Relaxed surfaces of CoCdS2 (I-42d)

Miller indices refer to the conventional cell with roughly a = 5.6 Å, c = 10.8 Å. A slab's termination, or an adsorbate's site, needn't be the most stable one. Unless it was free, the lattice is the bulk crystal's, which may come from another functional.

A (110) slab with CO added as an adsorbate (1 C, 4 Cd, 4 Co, 1 O and 8 S atoms), relaxed in r2SCAN+rVV10 with the first 8 atoms held:
18
Lattice="6.6975 0 0 -2.033 6.3815 0 0 0 20.631" pbc="T T F"
S 0.209 2.467 5.758
S 2.255 5.458 6.122
Cd 6.478 0.153 6.477
Co 2.145 3.274 6.494
Cd -0.871 3.148 7.927
S 3.43 2.231 7.996
Co 1.405 6.323 8.017
S -0.759 5.659 8.281
S 2.599 5.667 9.851
S 0.065 2.228 10.149
Co -1.933 6.321 10.114
Cd 2.47 3.156 10.19
Cd 3.148 0.189 11.654
Co -0.993 3.187 11.906
S -1.045 5.424 11.966
S 3.593 2.505 12.328
C -0.038 2.626 13.394
O 0.483 2.255 14.332

A (110) slab (4 Cd, 4 Co and 8 S atoms), relaxed in r2SCAN+rVV10 with the first 8 atoms held:
16
Lattice="6.6975 0 0 -2.033 6.3815 0 0 0 20.631" pbc="T T F"
S 0.209 2.467 5.758
S 2.255 5.458 6.122
Cd 6.478 0.153 6.477
Co 2.145 3.274 6.494
Cd -0.871 3.148 7.927
S 3.43 2.231 7.996
Co 1.405 6.323 8.017
S -0.759 5.659 8.281
S 2.584 5.657 9.853
S 0.074 2.229 10.136
Co -1.949 6.321 10.115
Cd 2.471 3.145 10.207
Cd 3.111 0.153 11.647
Co 5.48 3.271 11.632
S -1.108 5.455 12.011
S 3.545 2.461 12.371

A (110) slab (4 Cd, 4 Co and 8 S atoms), relaxed in HSE06+D4 with the first 8 atoms held:
16
Lattice="6.6975 0 0 -2.033 6.3815 0 0 0 20.631" pbc="T T F"
S 0.209 2.467 5.758
S 2.255 5.458 6.122
Cd 6.478 0.153 6.477
Co 2.145 3.274 6.494
Cd -0.871 3.148 7.927
S 3.43 2.231 7.996
Co 1.405 6.323 8.017
S -0.759 5.659 8.281
S 2.586 5.638 9.898
S 0.091 2.27 10.128
Cd 2.48 3.14 10.193
Co -1.928 6.329 10.17
Cd 3.179 0.157 11.711
Co 5.565 3.288 11.743
S -1.04 5.509 12.118
S 3.548 2.489 12.358
